Relaxed point defects in Ti3GaC2 (P63/mmc)

Each is one defect in a periodic cell, named by the atoms that it adds and removes. Nearby atoms may have rearranged, and its site needn't be the most stable one. Unless it was free, the lattice is the bulk crystal's, which may come from another functional.

O in place of one C atom (C35Ga18OTi54), relaxed in r2SCAN:
108
Lattice="-9.2351 0 0 4.6176 -7.9978 0 0 0 18.2496" pbc="T T T"
Ti -3.078 -5.332 -0.002
Ti 3.078 -5.332 -0.002
Ti 0 0 -0.002
C -3.078 -7.109 1.292
C 0 -7.109 1.291
C 3.078 -7.109 1.292
C -4.618 -4.443 1.292
C -1.539 -4.443 1.291
C 1.539 -4.443 1.291
C -6.157 -1.777 1.291
C -3.079 -1.777 1.291
C 0 -1.777 1.291
Ti -4.618 -6.221 2.362
Ti -1.539 -6.22 2.362
Ti 1.539 -6.22 2.362
Ti -6.157 -3.555 2.362
Ti -3.078 -3.555 2.362
Ti 0 -3.555 2.362
Ti -7.696 -0.889 2.362
Ti -4.618 -0.889 2.361
Ti -1.539 -0.889 2.362
Ga -1.541 -7.997 4.563
Ga 1.541 -7.997 4.563
Ga -3.078 -5.332 4.565
Ga 0 -5.332 4.566
Ga 3.078 -5.332 4.565
Ga -4.618 -2.668 4.563
Ga -1.539 -2.666 4.566
Ga 1.539 -2.666 4.566
Ga 0 0 4.565
Ti -4.618 -6.221 6.765
Ti -1.538 -6.224 6.764
Ti 1.538 -6.224 6.764
Ti -6.154 -3.552 6.764
Ti -3.081 -3.552 6.764
Ti 0 -3.555 6.77
Ti -7.692 -0.888 6.764
Ti -4.618 -0.889 6.762
Ti -1.543 -0.888 6.764
C -3.084 -7.106 7.846
C 0 -7.109 7.835
C 3.084 -7.106 7.846
C -4.618 -4.45 7.846
C -1.542 -4.445 7.841
C 1.542 -4.445 7.841
C -6.157 -1.777 7.835
C -3.078 -1.777 7.835
C 0 -1.775 7.841
Ti -3.045 -5.312 9.108
Ti 0 -5.333 9.131
Ti 3.045 -5.312 9.108
Ti -4.618 -2.663 9.128
Ti -1.54 -2.666 9.131
Ti 1.54 -2.666 9.131
Ti -6.154 -0.002 9.128
Ti -3.081 -0.002 9.128
Ti 0 -0.039 9.108
O -4.618 -6.221 10.423
C -1.551 -6.22 10.42
C 1.551 -6.22 10.42
C -6.151 -3.565 10.42
C -3.084 -3.565 10.42
C 0 -3.555 10.425
C -7.702 -0.879 10.42
C -4.618 -0.889 10.423
C -1.533 -0.879 10.42
Ti -3.071 -7.113 11.489
Ti 0 -7.108 11.494
Ti 3.071 -7.113 11.489
Ti -4.618 -4.435 11.489
Ti -1.536 -4.441 11.498
Ti 1.536 -4.441 11.498
Ti -6.158 -1.778 11.494
Ti -3.077 -1.778 11.494
Ti 0 -1.781 11.498
Ga -4.618 -7.984 13.678
Ga -1.554 -7.989 13.679
Ga 1.554 -7.989 13.679
Ga -6.145 -5.339 13.678
Ga -3.09 -5.339 13.678
Ga 0 -5.332 13.686
Ga -4.618 -2.683 13.679
Ga -1.539 -2.666 13.686
Ga 1.539 -2.666 13.686
Ti -3.079 -7.109 15.884
Ti 0 -7.109 15.88
Ti 3.079 -7.109 15.884
Ti -4.618 -4.444 15.884
Ti -1.54 -4.444 15.881
Ti 1.54 -4.444 15.881
Ti -6.157 -1.777 15.88
Ti -3.078 -1.777 15.88
Ti 0 -1.776 15.881
C 0 -3.555 16.949
C -4.618 -0.889 16.948
C -4.618 -6.221 16.957
C -1.539 -6.221 16.951
C 1.539 -6.221 16.951
C -6.157 -3.555 16.951
C -3.078 -3.555 16.951
C -7.696 -0.889 16.951
C -1.539 -0.889 16.951
Ti 0 -5.332 18.246
Ti -4.618 -2.666 18.246
Ti -1.539 -2.666 18.246
Ti 1.539 -2.666 18.246
Ti -6.157 0 18.246
Ti -3.079 0 18.246

One interstitial H atom (C16Ga8HTi24), relaxed in r2SCAN with the lattice free:
49
Lattice="3.0808 5.3361 0 3.0808 -5.3361 0 0 0 -18.2953" pbc="T T T"
Ti 1.545 -2.668 -18.291
Ti 3.083 -0.003 -18.291
Ti 1.541 2.668 -18.291
C 3.083 -1.78 -16.999
C 1.542 0.888 -16.999
C 4.624 0.888 -16.999
C 3.083 3.557 -16.999
Ti 3.083 -3.559 -15.932
Ti 1.542 -0.89 -15.932
Ti 4.624 -0.89 -15.932
Ti 3.083 1.778 -15.932
Ga 1.542 -2.67 -13.732
Ga 0.002 -0.001 -13.732
Ga 3.083 0 -13.732
Ga 1.544 2.667 -13.732
Ti 3.083 -3.557 -11.532
Ti 1.543 -0.891 -11.532
Ti 4.623 -0.891 -11.532
Ti 3.083 1.778 -11.531
C 3.083 -1.78 -10.465
C 1.541 0.888 -10.466
C 4.625 0.888 -10.466
C 3.083 3.558 -10.466
Ti 1.544 -2.668 -9.169
Ti 0.002 -0.001 -9.177
Ti 3.083 -0.003 -9.169
Ti 1.541 2.668 -9.169
C 3.083 -3.553 -7.88
C 1.547 -0.893 -7.88
C 4.619 -0.893 -7.88
C 3.083 1.778 -7.898
Ti 3.083 -1.78 -6.795
Ti 1.553 0.895 -6.817
Ti 4.613 0.895 -6.817
Ti 3.083 3.544 -6.817
H 0.002 -0.001 -6.059
Ga 3.083 0.009 -4.583
Ga 1.551 2.662 -4.583
Ga 4.615 2.662 -4.583
Ga 0.002 -0.001 -4.379
Ti 3.083 -1.78 -2.366
Ti 1.557 0.897 -2.354
Ti 4.609 0.897 -2.354
Ti 3.083 3.54 -2.354
C 3.083 -3.557 -1.294
C 1.543 -0.891 -1.294
C 4.623 -0.891 -1.294
C 3.083 1.778 -1.275
Ti 0.002 -0.001 0

One interstitial B atom (BC36Ga18Ti54), relaxed in r2SCAN with the lattice free:
109
Lattice="4.6215 8.0047 0 4.6215 -8.0047 0 0 0 -18.2004" pbc="T T T"
Ti 3.091 -5.345 -18.177
Ti 1.542 -2.661 -18.177
Ti 4.615 -2.675 -18.198
Ti 0.006 0 -18.175
Ti 3.077 0 -18.175
Ti 6.163 0.005 -18.198
Ti 1.542 2.659 -18.175
Ti 4.614 2.66 -18.177
Ti 3.089 5.329 -18.198
C 4.624 -4.459 -16.891
C 3.075 -1.776 -16.891
C 6.163 -1.782 -16.929
C 1.542 0.886 -16.897
C 4.614 0.89 -16.891
C 7.712 0.89 -16.891
C 3.081 3.545 -16.891
C 6.163 3.555 -16.903
C 4.63 6.229 -16.891
Ti 6.163 -3.538 -15.853
Ti 4.643 -0.904 -15.853
Ti 7.684 -0.904 -15.853
Ti 4.649 -6.244 -15.765
Ti 3.085 -3.559 -15.834
Ti 1.542 -0.862 -15.765
Ti 3.056 1.761 -15.765
Ti 6.163 1.773 -15.834
Ti 4.62 4.446 -15.834
Ga 6.163 -5.03 -13.646
Ga 4.597 -2.686 -13.646
Ga 3.35 -0.158 -13.646
Ga 8.976 -0.158 -13.646
Ga 6.163 0.026 -13.646
B 1.542 0.886 -13.646
Ga 4.709 2.715 -13.646
Ga 7.618 2.715 -13.646
Ga 6.163 5.234 -13.646
Ga 3.108 5.319 -13.646
Ti 4.649 -6.244 -11.526
Ti 3.085 -3.559 -11.458
Ti 1.542 -0.862 -11.526
Ti 3.056 1.761 -11.526
Ti 6.163 1.773 -11.458
Ti 4.62 4.446 -11.458
Ti 6.163 -3.538 -11.438
Ti 4.643 -0.904 -11.438
Ti 7.684 -0.904 -11.438
C 4.624 -4.459 -10.401
C 3.075 -1.776 -10.401
C 6.163 -1.782 -10.362
C 1.542 0.886 -10.394
C 4.614 0.89 -10.401
C 7.712 0.89 -10.401
C 3.081 3.545 -10.401
C 6.163 3.555 -10.388
C 4.63 6.229 -10.401
Ti 3.091 -5.345 -9.114
Ti 1.542 -2.661 -9.114
Ti 4.615 -2.675 -9.093
Ti 0.006 0 -9.117
Ti 3.077 0 -9.117
Ti 6.163 0.005 -9.093
Ti 1.542 2.659 -9.117
Ti 4.614 2.66 -9.114
Ti 3.089 5.329 -9.093
C 4.624 -6.23 -7.816
C 3.081 -3.561 -7.81
C 6.163 -3.562 -7.811
C 1.542 -0.891 -7.816
C 4.621 -0.892 -7.811
C 7.705 -0.892 -7.811
C 3.081 1.775 -7.816
C 6.163 1.778 -7.81
C 4.624 4.443 -7.81
Ti 4.624 -4.452 -6.745
Ti 3.081 -1.779 -6.745
Ti 6.163 -1.782 -6.739
Ti 1.542 0.886 -6.745
Ti 4.62 0.886 -6.745
Ti 7.707 0.886 -6.745
Ti 3.081 3.552 -6.745
Ti 6.163 3.555 -6.748
Ti 4.624 6.225 -6.745
Ga 3.092 -5.345 -4.546
Ga 1.542 -2.66 -4.546
Ga 4.622 -2.672 -4.546
Ga 0.003 -0.002 -4.546
Ga 3.08 -0.002 -4.546
Ga 6.163 -0.002 -4.546
Ga 1.542 2.663 -4.546
Ga 4.613 2.66 -4.546
Ga 3.083 5.333 -4.546
Ti 6.163 -1.782 -2.352
Ti 4.624 -4.452 -2.346
Ti 3.081 -1.779 -2.346
Ti 1.542 0.886 -2.346
Ti 4.62 0.886 -2.346
Ti 7.707 0.886 -2.346
Ti 3.081 3.552 -2.346
Ti 6.163 3.555 -2.343
Ti 4.624 6.225 -2.346
C 4.624 -6.23 -1.275
C 3.081 -3.561 -1.281
C 6.163 -3.562 -1.28
C 1.542 -0.891 -1.275
C 4.621 -0.892 -1.28
C 7.705 -0.892 -1.28
C 3.081 1.775 -1.275
C 6.163 1.778 -1.281
C 4.624 4.443 -1.281

One interstitial Cu atom (C36CuGa18Ti54), relaxed in r2SCAN with the lattice free:
109
Lattice="4.6281 8.0161 0 4.6281 -8.0161 0 0 0 -18.2729" pbc="T T T"
C 6.172 -1.784 -17.058
C 4.628 -4.46 -16.998
C 3.083 -1.784 -16.998
C 1.544 0.888 -16.986
C 4.627 0.891 -16.998
C 7.717 0.891 -16.998
C 3.088 3.556 -16.998
C 6.172 3.56 -16.994
C 4.633 6.232 -16.998
Ti 6.172 -3.529 -15.97
Ti 4.661 -0.912 -15.97
Ti 7.683 -0.912 -15.97
Ti 4.63 -6.238 -15.904
Ti 3.092 -3.563 -15.928
Ti 1.544 -0.893 -15.904
Ti 3.086 1.778 -15.904
Ti 6.172 1.773 -15.928
Ti 4.624 4.453 -15.928
Ga 6.172 -4.894 -13.714
Ga 4.625 -2.677 -13.714
Ga 3.478 -0.229 -13.714
Ga 8.865 -0.229 -13.714
Ga 6.172 0.002 -13.714
Cu 1.544 0.888 -13.714
Ga 4.682 2.7 -13.714
Ga 7.662 2.7 -13.714
Ga 3.091 5.339 -13.714
Ga 6.172 5.28 -13.714
Ti 4.63 -6.238 -11.523
Ti 3.092 -3.563 -11.499
Ti 6.172 -3.529 -11.457
Ti 1.544 -0.893 -11.523
Ti 4.661 -0.912 -11.457
Ti 7.683 -0.912 -11.457
Ti 3.086 1.778 -11.523
Ti 6.172 1.773 -11.499
Ti 4.624 4.453 -11.499
C 4.628 -4.46 -10.429
C 3.083 -1.784 -10.429
C 6.172 -1.784 -10.369
C 1.544 0.888 -10.441
C 4.627 0.891 -10.429
C 7.717 0.891 -10.429
C 3.088 3.556 -10.429
C 6.172 3.56 -10.434
C 4.633 6.232 -10.429
Ti 3.087 -5.348 -9.14
Ti 1.544 -2.674 -9.14
Ti 4.623 -2.679 -9.117
Ti 0.005 -0.001 -9.142
Ti 3.082 -0.001 -9.142
Ti 6.172 0.005 -9.117
Ti 1.544 2.664 -9.142
Ti 4.628 2.669 -9.14
Ti 3.093 5.337 -9.117
C 4.63 -6.238 -7.846
C 3.084 -3.567 -7.84
C 6.172 -3.567 -7.834
C 1.544 -0.893 -7.846
C 4.628 -0.893 -7.834
C 7.716 -0.893 -7.834
C 3.086 1.778 -7.846
C 6.172 1.781 -7.84
C 4.631 4.449 -7.84
Ti 4.629 -4.46 -6.772
Ti 3.083 -1.783 -6.772
Ti 6.172 -1.784 -6.766
Ti 1.544 0.888 -6.779
Ti 4.626 0.89 -6.772
Ti 7.718 0.89 -6.772
Ti 3.087 3.556 -6.772
Ti 6.172 3.56 -6.774
Ti 4.633 6.233 -6.772
Ga 3.089 -5.349 -4.577
Ga 1.544 -2.672 -4.577
Ga 4.621 -2.679 -4.577
Ga 0.006 0 -4.577
Ga 3.082 0 -4.577
Ga 6.172 0.006 -4.577
Ga 1.544 2.663 -4.577
Ga 4.626 2.667 -4.577
Ga 3.094 5.337 -4.577
Ti 4.629 -4.46 -2.382
Ti 3.083 -1.783 -2.382
Ti 6.172 -1.784 -2.389
Ti 1.544 0.888 -2.376
Ti 4.626 0.89 -2.382
Ti 7.718 0.89 -2.382
Ti 3.087 3.556 -2.382
Ti 6.172 3.56 -2.38
Ti 4.633 6.233 -2.382
C 4.63 -6.238 -1.308
C 3.084 -3.567 -1.314
C 6.172 -3.567 -1.32
C 1.544 -0.893 -1.308
C 4.628 -0.893 -1.32
C 7.716 -0.893 -1.32
C 3.086 1.778 -1.308
C 6.172 1.781 -1.314
C 4.631 4.449 -1.314
Ti 3.087 -5.348 -0.014
Ti 1.544 -2.674 -0.014
Ti 4.623 -2.679 -0.037
Ti 0.005 -0.001 -0.012
Ti 3.082 -0.001 -0.012
Ti 6.172 0.005 -0.037
Ti 1.544 2.664 -0.012
Ti 4.628 2.669 -0.014
Ti 3.093 5.337 -0.037

One interstitial N atom (C36Ga18NTi54), relaxed in r2SCAN with the lattice free:
109
Lattice="4.6248 8.0104 0 4.6248 -8.0104 0 0 0 -18.2243" pbc="T T T"
C 1.543 0.883 -16.961
C 4.628 -4.46 -16.941
C 3.083 -1.785 -16.941
C 6.168 -1.788 -16.933
C 4.623 0.883 -16.941
C 7.712 0.883 -16.941
C 3.083 3.55 -16.941
C 6.168 3.553 -16.943
C 4.627 6.226 -16.941
Ti 4.629 -6.239 -15.879
Ti 3.085 -3.567 -15.871
Ti 6.168 -3.573 -15.873
Ti 1.543 -0.894 -15.879
Ti 4.622 -0.895 -15.873
Ti 7.714 -0.895 -15.873
Ti 3.081 1.771 -15.879
Ti 6.168 1.772 -15.871
Ti 4.626 4.443 -15.871
Ga 4.621 -2.681 -13.677
Ga 0.011 -0.001 -13.677
Ga 3.074 -0.001 -13.677
Ga 6.168 -0.001 -13.677
Ga 1.543 2.651 -13.677
Ga 4.629 2.664 -13.677
Ga 7.706 2.664 -13.677
Ga 3.09 5.33 -13.677
Ga 6.168 5.329 -13.677
Ti 4.629 -6.239 -11.475
Ti 3.085 -3.567 -11.484
Ti 6.168 -3.573 -11.481
Ti 1.543 -0.894 -11.475
Ti 4.622 -0.895 -11.481
Ti 7.714 -0.895 -11.481
Ti 3.081 1.771 -11.476
Ti 6.168 1.772 -11.484
Ti 4.626 4.443 -11.484
C 4.628 -4.46 -10.413
C 3.083 -1.785 -10.413
C 6.168 -1.787 -10.421
C 1.543 0.883 -10.393
C 4.623 0.883 -10.413
C 7.712 0.883 -10.413
C 3.083 3.55 -10.413
C 6.168 3.553 -10.411
C 4.627 6.226 -10.413
Ti 3.089 -5.35 -9.126
Ti 1.543 -2.673 -9.126
Ti 4.626 -2.677 -9.13
Ti 0.009 -0.003 -9.097
Ti 3.077 -0.003 -9.097
Ti 6.168 -0.008 -9.13
Ti 1.543 2.654 -9.097
Ti 4.622 2.66 -9.126
Ti 3.084 5.333 -9.13
C 4.626 -6.238 -7.797
C 3.082 -3.569 -7.845
C 6.168 -3.569 -7.838
C 1.543 -0.898 -7.797
C 4.625 -0.897 -7.838
C 7.71 -0.897 -7.838
C 3.085 1.773 -7.797
C 6.168 1.775 -7.845
C 4.628 4.442 -7.845
Ti 4.615 -4.443 -6.771
Ti 3.091 -1.805 -6.771
Ti 6.168 -1.787 -6.772
Ti 4.644 0.885 -6.771
Ti 7.691 0.885 -6.771
Ti 3.096 3.567 -6.771
Ti 6.168 3.553 -6.77
Ti 4.619 6.206 -6.771
Ti 1.543 0.883 -6.598
Ga 6.168 -5.086 -4.565
Ga 4.625 -2.678 -4.565
Ga 3.311 -0.138 -4.565
Ga 9.024 -0.138 -4.565
Ga 6.168 -0.006 -4.565
N 1.543 0.883 -4.565
Ga 4.652 2.678 -4.565
Ga 7.683 2.678 -4.565
Ga 3.086 5.332 -4.565
Ga 6.168 5.303 -4.565
Ti 1.543 0.883 -2.532
Ti 4.615 -4.443 -2.359
Ti 3.091 -1.805 -2.359
Ti 6.168 -1.787 -2.358
Ti 4.644 0.885 -2.359
Ti 7.691 0.885 -2.359
Ti 3.096 3.567 -2.359
Ti 6.168 3.553 -2.36
Ti 4.619 6.206 -2.359
C 4.626 -6.237 -1.333
C 3.082 -3.569 -1.285
C 6.168 -3.569 -1.292
C 1.543 -0.898 -1.333
C 4.625 -0.897 -1.292
C 7.71 -0.897 -1.292
C 3.085 1.773 -1.333
C 6.168 1.775 -1.285
C 4.628 4.442 -1.285
Ti 3.089 -5.35 -0.004
Ti 1.543 -2.673 -0.004
Ti 4.626 -2.677 0
Ti 0.009 -0.003 -0.033
Ti 3.077 -0.003 -0.033
Ti 6.168 -0.008 0
Ti 1.543 2.654 -0.033
Ti 4.622 2.66 -0.004
Ti 3.084 5.333 0
